Relaxed structures from a DFT study of SiF4 adsorbed on Co/Si-terminated CoSi(100)

They can include metastable forms and reference structures, such as a clean host or a free molecule. Learned potentials proposed many of the starting structures, and made any amorphous part.

A slab (Co48F4Si49), relaxed in rev-vdW-DF2 with the first 48 atoms held:
101
Lattice="12.4992 0 0 -3.1248 9.3744 0 0 0 25" pbc="T T F"
Co 0 2.219 6
Co 6.25 2.219 6
Co 3.125 5.344 6
Co 9.374 5.344 6
Co 0 8.469 6
Co 6.25 8.469 6
Si 0.983 0 6.055
Si 7.232 0 6.055
Si 4.107 3.125 6.055
Si 10.357 3.125 6.055
Si 0.983 6.25 6.055
Si 7.232 6.25 6.055
Si 4.687 0.58 6.874
Si 10.937 0.58 6.874
Co 2.468 1.562 6.929
Co 8.718 1.562 6.929
Si 1.562 3.704 6.874
Si 7.812 3.704 6.874
Co -0.657 4.687 6.929
Co 5.593 4.687 6.929
Si -1.562 6.829 6.874
Si 4.687 6.829 6.874
Co 2.468 7.812 6.929
Co 8.718 7.812 6.929
Co 4.687 2.468 8.21
Co 10.937 2.468 8.21
Co 1.562 5.593 8.21
Co 7.812 5.593 8.21
Co -1.562 8.718 8.21
Co 4.687 8.718 8.21
Si 0.58 1.562 8.264
Si 6.829 1.562 8.264
Si 3.704 4.687 8.264
Si 9.954 4.687 8.264
Si 0.58 7.812 8.264
Si 6.829 7.812 8.264
Co 5.344 0 9.139
Co 11.594 0 9.139
Si 3.125 0.983 9.084
Si 9.374 0.983 9.084
Co 2.219 3.125 9.139
Co 8.469 3.125 9.139
Si 0 4.107 9.084
Si 6.25 4.107 9.084
Co -0.906 6.25 9.139
Co 5.344 6.25 9.139
Si 3.125 7.232 9.084
Si 9.374 7.232 9.084
Co 0.013 2.216 10.425
Co 6.262 2.216 10.427
Co 3.137 5.341 10.426
Co 9.386 5.34 10.427
Co 0.012 8.466 10.426
Co 6.262 8.467 10.427
Si 4.108 3.123 10.492
Si 10.359 3.122 10.49
Si 0.984 6.248 10.493
Si 7.233 6.248 10.492
Si -2.141 9.373 10.492
Si 4.108 9.373 10.494
Si 4.694 0.57 11.305
Si 10.946 0.57 11.302
Co 2.486 1.536 11.312
Co 8.735 1.539 11.316
Si 1.571 3.695 11.303
Si 7.819 3.694 11.307
Co -0.638 4.661 11.31
Co 5.609 4.663 11.31
Si -1.555 6.82 11.303
Si 4.693 6.821 11.305
Co 2.485 7.786 11.313
Co 8.735 7.786 11.31
Co 4.734 2.49 12.61
Co 10.986 2.489 12.609
Co 1.609 5.615 12.611
Co 7.857 5.615 12.61
Co -1.515 8.739 12.611
Co 4.734 8.74 12.612
Si 0.611 1.544 12.84
Si 6.857 1.544 12.838
Si 3.734 4.671 12.838
Si 9.981 4.667 12.82
Si 0.608 7.792 12.841
Si 6.86 7.793 12.841
Co 2.215 3.073 13.407
Co 8.463 3.071 13.418
Co -0.915 6.194 13.408
Co 5.337 6.199 13.41
Co 2.212 9.322 13.41
Co 8.465 9.323 13.406
Si 3.223 0.947 13.477
Si 9.477 0.941 13.469
Si 0.101 4.069 13.472
Si 6.341 4.075 13.469
Si 3.223 7.197 13.478
Si 9.471 7.199 13.471
F 8.838 3.373 16.212
F 10.82 4.96 16.649
F 8.415 5.886 16.6
Si 9.315 4.658 16.997
F 9.18 4.387 18.54

A slab (Co48F4Si49), relaxed in rev-vdW-DF2 with the first 48 atoms held:
101
Lattice="12.4992 0 0 -3.1248 9.3744 0 0 0 25" pbc="T T F"
Co 0 2.219 6
Co 6.25 2.219 6
Co 3.125 5.344 6
Co 9.374 5.344 6
Co 0 8.469 6
Co 6.25 8.469 6
Si 0.983 0 6.055
Si 7.232 0 6.055
Si 4.107 3.125 6.055
Si 10.357 3.125 6.055
Si 0.983 6.25 6.055
Si 7.232 6.25 6.055
Si 4.687 0.58 6.874
Si 10.937 0.58 6.874
Co 2.468 1.562 6.929
Co 8.718 1.562 6.929
Si 1.562 3.704 6.874
Si 7.812 3.704 6.874
Co -0.657 4.687 6.929
Co 5.593 4.687 6.929
Si -1.562 6.829 6.874
Si 4.687 6.829 6.874
Co 2.468 7.812 6.929
Co 8.718 7.812 6.929
Co 4.687 2.468 8.21
Co 10.937 2.468 8.21
Co 1.562 5.593 8.21
Co 7.812 5.593 8.21
Co -1.562 8.718 8.21
Co 4.687 8.718 8.21
Si 0.58 1.562 8.264
Si 6.829 1.562 8.264
Si 3.704 4.687 8.264
Si 9.954 4.687 8.264
Si 0.58 7.812 8.264
Si 6.829 7.812 8.264
Co 5.344 0 9.139
Co 11.594 0 9.139
Si 3.125 0.983 9.084
Si 9.374 0.983 9.084
Co 2.219 3.125 9.139
Co 8.469 3.125 9.139
Si 0 4.107 9.084
Si 6.25 4.107 9.084
Co -0.906 6.25 9.139
Co 5.344 6.25 9.139
Si 3.125 7.232 9.084
Si 9.374 7.232 9.084
Co 0.012 2.217 10.426
Co 6.261 2.216 10.427
Co 3.137 5.342 10.427
Co 9.387 5.341 10.426
Co 0.013 8.466 10.427
Co 6.263 8.466 10.425
Si 4.108 3.124 10.492
Si 10.358 3.123 10.493
Si 0.984 6.249 10.494
Si 7.234 6.248 10.492
Si -2.142 9.372 10.492
Si 4.109 9.372 10.491
Si 4.696 0.57 11.306
Si 10.944 0.57 11.304
Co 2.484 1.538 11.308
Co 8.736 1.536 11.311
Si 1.569 3.696 11.304
Si 7.819 3.695 11.303
Co -0.639 4.662 11.313
Co 5.61 4.661 11.311
Si -1.555 6.819 11.305
Si 4.696 6.82 11.303
Co 2.485 7.788 11.316
Co 8.736 7.786 11.313
Co 4.734 2.49 12.612
Co 10.983 2.49 12.611
Co 1.61 5.615 12.612
Co 7.86 5.614 12.61
Co -1.516 8.74 12.61
Co 4.736 8.739 12.608
Si 0.608 1.546 12.838
Si 6.859 1.543 12.83
Si 3.735 4.668 12.841
Si 9.984 4.669 12.839
Si 0.608 7.793 12.839
Si 6.86 7.794 12.839
Co 2.212 3.073 13.408
Co 8.462 3.072 13.407
Co -0.912 6.198 13.41
Co 5.341 6.197 13.407
Co 2.213 9.321 13.418
Co 8.464 9.323 13.409
Si 3.215 0.947 13.461
Si 9.472 0.947 13.476
Si 0.098 4.072 13.477
Si 6.349 4.072 13.472
Si 3.228 7.191 13.47
Si 9.473 7.197 13.477
F 5.74 0.319 16.207
F 5.716 2.867 16.605
F 3.551 1.498 16.891
Si 5.114 1.488 17.066
F 5.467 1.246 18.58

A slab (Co48F4Si49), relaxed in rev-vdW-DF2 with the first 48 atoms held:
101
Lattice="12.4992 0 0 -3.1248 9.3744 0 0 0 25" pbc="T T F"
Co 0 2.219 6
Co 6.25 2.219 6
Co 3.125 5.344 6
Co 9.374 5.344 6
Co 0 8.469 6
Co 6.25 8.469 6
Si 0.983 0 6.055
Si 7.232 0 6.055
Si 4.107 3.125 6.055
Si 10.357 3.125 6.055
Si 0.983 6.25 6.055
Si 7.232 6.25 6.055
Si 4.687 0.58 6.874
Si 10.937 0.58 6.874
Co 2.468 1.562 6.929
Co 8.718 1.562 6.929
Si 1.562 3.704 6.874
Si 7.812 3.704 6.874
Co -0.657 4.687 6.929
Co 5.593 4.687 6.929
Si -1.562 6.829 6.874
Si 4.687 6.829 6.874
Co 2.468 7.812 6.929
Co 8.718 7.812 6.929
Co 4.687 2.468 8.21
Co 10.937 2.468 8.21
Co 1.562 5.593 8.21
Co 7.812 5.593 8.21
Co -1.562 8.718 8.21
Co 4.687 8.718 8.21
Si 0.58 1.562 8.264
Si 6.829 1.562 8.264
Si 3.704 4.687 8.264
Si 9.954 4.687 8.264
Si 0.58 7.812 8.264
Si 6.829 7.812 8.264
Co 5.344 0 9.139
Co 11.594 0 9.139
Si 3.125 0.983 9.084
Si 9.374 0.983 9.084
Co 2.219 3.125 9.139
Co 8.469 3.125 9.139
Si 0 4.107 9.084
Si 6.25 4.107 9.084
Co -0.906 6.25 9.139
Co 5.344 6.25 9.139
Si 3.125 7.232 9.084
Si 9.374 7.232 9.084
Co 0.012 2.217 10.426
Co 6.261 2.215 10.427
Co 3.137 5.343 10.427
Co 9.387 5.341 10.426
Co 0.013 8.466 10.427
Co 6.263 8.466 10.425
Si 4.108 3.124 10.491
Si 10.358 3.123 10.493
Si 0.983 6.249 10.494
Si 7.234 6.248 10.492
Si -2.141 9.373 10.492
Si 4.109 9.372 10.49
Si 4.694 0.57 11.307
Si 10.945 0.57 11.303
Co 2.484 1.538 11.31
Co 8.736 1.536 11.311
Si 1.568 3.696 11.305
Si 7.819 3.695 11.303
Co -0.64 4.662 11.313
Co 5.61 4.661 11.31
Si -1.556 6.819 11.305
Si 4.696 6.82 11.303
Co 2.485 7.789 11.316
Co 8.736 7.786 11.312
Co 4.732 2.491 12.609
Co 10.983 2.49 12.611
Co 1.609 5.615 12.612
Co 7.86 5.614 12.611
Co -1.516 8.74 12.61
Co 4.736 8.739 12.609
Si 0.609 1.546 12.838
Si 6.856 1.542 12.82
Si 3.735 4.668 12.841
Si 9.982 4.667 12.84
Si 0.607 7.793 12.838
Si 6.861 7.794 12.84
Co 2.212 3.075 13.41
Co 8.459 3.07 13.408
Co -0.913 6.198 13.41
Co 5.34 6.198 13.406
Co 2.213 9.321 13.418
Co 8.465 9.323 13.407
Si 9.475 0.944 13.473
Si 3.215 0.95 13.468
Si 0.097 4.073 13.478
Si 6.346 4.074 13.47
Si 3.228 7.191 13.47
Si 9.473 7.197 13.477
F 5.669 0.268 16.213
F 5.2 2.776 16.582
F 7.619 1.893 16.653
Si 6.117 1.567 16.993
F 5.976 1.304 18.537

A slab (Co48F4Si49), relaxed in rev-vdW-DF2 with the first 48 atoms held:
101
Lattice="12.4992 0 0 -3.1248 9.3744 0 0 0 25" pbc="T T F"
Co 0 2.219 6
Co 6.25 2.219 6
Co 3.125 5.344 6
Co 9.374 5.344 6
Co 0 8.469 6
Co 6.25 8.469 6
Si 0.983 0 6.055
Si 7.232 0 6.055
Si 4.107 3.125 6.055
Si 10.357 3.125 6.055
Si 0.983 6.25 6.055
Si 7.232 6.25 6.055
Si 4.687 0.58 6.874
Si 10.937 0.58 6.874
Co 2.468 1.562 6.929
Co 8.718 1.562 6.929
Si 1.562 3.704 6.874
Si 7.812 3.704 6.874
Co -0.657 4.687 6.929
Co 5.593 4.687 6.929
Si -1.562 6.829 6.874
Si 4.687 6.829 6.874
Co 2.468 7.812 6.929
Co 8.718 7.812 6.929
Co 4.687 2.468 8.21
Co 10.937 2.468 8.21
Co 1.562 5.593 8.21
Co 7.812 5.593 8.21
Co -1.562 8.718 8.21
Co 4.687 8.718 8.21
Si 0.58 1.562 8.264
Si 6.829 1.562 8.264
Si 3.704 4.687 8.264
Si 9.954 4.687 8.264
Si 0.58 7.812 8.264
Si 6.829 7.812 8.264
Co 5.344 0 9.139
Co 11.594 0 9.139
Si 3.125 0.983 9.084
Si 9.374 0.983 9.084
Co 2.219 3.125 9.139
Co 8.469 3.125 9.139
Si 0 4.107 9.084
Si 6.25 4.107 9.084
Co -0.906 6.25 9.139
Co 5.344 6.25 9.139
Si 3.125 7.232 9.084
Si 9.374 7.232 9.084
Co 0.013 2.216 10.427
Co 6.263 2.216 10.426
Co 3.136 5.34 10.427
Co 9.387 5.341 10.426
Co 0.012 8.468 10.427
Co 6.262 8.466 10.427
Si 4.109 3.122 10.49
Si 10.358 3.123 10.492
Si 0.983 6.248 10.492
Si 7.234 6.248 10.492
Si -2.141 9.373 10.493
Si 4.109 9.372 10.493
Si 4.697 0.57 11.303
Si 10.944 0.569 11.305
Co 2.485 1.539 11.316
Co 8.736 1.536 11.313
Si 1.57 3.694 11.308
Si 7.821 3.695 11.303
Co -0.64 4.662 11.31
Co 5.612 4.661 11.31
Si -1.556 6.821 11.304
Si 4.695 6.82 11.304
Co 2.485 7.786 11.312
Co 8.735 7.786 11.313
Co 4.736 2.49 12.609
Co 10.984 2.49 12.61
Co 1.607 5.615 12.611
Co 7.86 5.615 12.61
Co -1.516 8.74 12.611
Co 4.734 8.738 12.612
Si 0.607 1.544 12.838
Si 6.86 1.543 12.841
Si 3.73 4.668 12.822
Si 9.984 4.67 12.838
Si 0.61 7.793 12.839
Si 6.858 7.792 12.84
Co 2.214 3.07 13.418
Co 8.466 3.072 13.406
Co -0.913 6.199 13.409
Co 5.336 6.192 13.409
Co 2.215 9.322 13.408
Co 8.462 9.322 13.41
Si 3.227 0.939 13.467
Si 9.473 0.946 13.476
Si 0.092 4.075 13.471
Si 6.352 4.068 13.468
Si 3.221 7.196 13.474
Si 9.472 7.197 13.477
F 2.624 3.324 16.218
F 5.098 2.689 16.577
F 4.379 5.163 16.632
Si 3.955 3.689 16.986
F 3.693 3.579 18.533

A slab (Co48F4Si49), relaxed in rev-vdW-DF2 with the first 48 atoms held:
101
Lattice="12.4992 0 0 -3.1248 9.3744 0 0 0 25" pbc="T T F"
Co 0 2.219 6
Co 6.25 2.219 6
Co 3.125 5.344 6
Co 9.374 5.344 6
Co 0 8.469 6
Co 6.25 8.469 6
Si 0.983 0 6.055
Si 7.232 0 6.055
Si 4.107 3.125 6.055
Si 10.357 3.125 6.055
Si 0.983 6.25 6.055
Si 7.232 6.25 6.055
Si 4.687 0.58 6.874
Si 10.937 0.58 6.874
Co 2.468 1.562 6.929
Co 8.718 1.562 6.929
Si 1.562 3.704 6.874
Si 7.812 3.704 6.874
Co -0.657 4.687 6.929
Co 5.593 4.687 6.929
Si -1.562 6.829 6.874
Si 4.687 6.829 6.874
Co 2.468 7.812 6.929
Co 8.718 7.812 6.929
Co 4.687 2.468 8.21
Co 10.937 2.468 8.21
Co 1.562 5.593 8.21
Co 7.812 5.593 8.21
Co -1.562 8.718 8.21
Co 4.687 8.718 8.21
Si 0.58 1.562 8.264
Si 6.829 1.562 8.264
Si 3.704 4.687 8.264
Si 9.954 4.687 8.264
Si 0.58 7.812 8.264
Si 6.829 7.812 8.264
Co 5.344 0 9.139
Co 11.594 0 9.139
Si 3.125 0.983 9.084
Si 9.374 0.983 9.084
Co 2.219 3.125 9.139
Co 8.469 3.125 9.139
Si 0 4.107 9.084
Si 6.25 4.107 9.084
Co -0.906 6.25 9.139
Co 5.344 6.25 9.139
Si 3.125 7.232 9.084
Si 9.374 7.232 9.084
Co 0.013 2.217 10.426
Co 6.262 2.216 10.426
Co 3.138 5.341 10.426
Co 9.387 5.341 10.427
Co 0.012 8.466 10.426
Co 6.261 8.466 10.426
Si 4.109 3.123 10.493
Si 10.358 3.123 10.492
Si 0.984 6.248 10.492
Si 7.233 6.248 10.491
Si -2.141 9.373 10.492
Si 4.108 9.373 10.493
Si 4.694 0.57 11.304
Si 10.943 0.571 11.304
Co 2.486 1.536 11.312
Co 8.735 1.537 11.313
Si 1.572 3.695 11.302
Si 7.819 3.695 11.304
Co -0.64 4.663 11.313
Co 5.61 4.661 11.313
Si -1.554 6.82 11.306
Si 4.694 6.82 11.305
Co 2.486 7.786 11.312
Co 8.734 7.788 11.309
Co 4.735 2.489 12.611
Co 10.984 2.49 12.608
Co 1.611 5.615 12.609
Co 7.858 5.616 12.608
Co -1.515 8.739 12.611
Co 4.734 8.74 12.611
Si 0.61 1.543 12.839
Si 6.859 1.544 12.84
Si 3.735 4.669 12.839
Si 9.982 4.669 12.835
Si 0.609 7.793 12.837
Si 6.858 7.795 12.838
Co 2.215 3.072 13.407
Co 8.463 3.074 13.41
Co -0.913 6.194 13.416
Co 5.339 6.198 13.409
Co 2.213 9.322 13.408
Co 8.462 9.324 13.409
Si 3.223 0.946 13.476
Si 9.473 0.949 13.478
Si 0.102 4.066 13.466
Si 6.349 4.073 13.478
Si 3.223 7.197 13.476
Si 9.466 7.2 13.466
F -0.81 6.223 16.35
F 10.866 3.792 16.601
F 9.174 5.733 16.643
Si 10.628 5.282 17.045
F -1.703 5.395 18.605
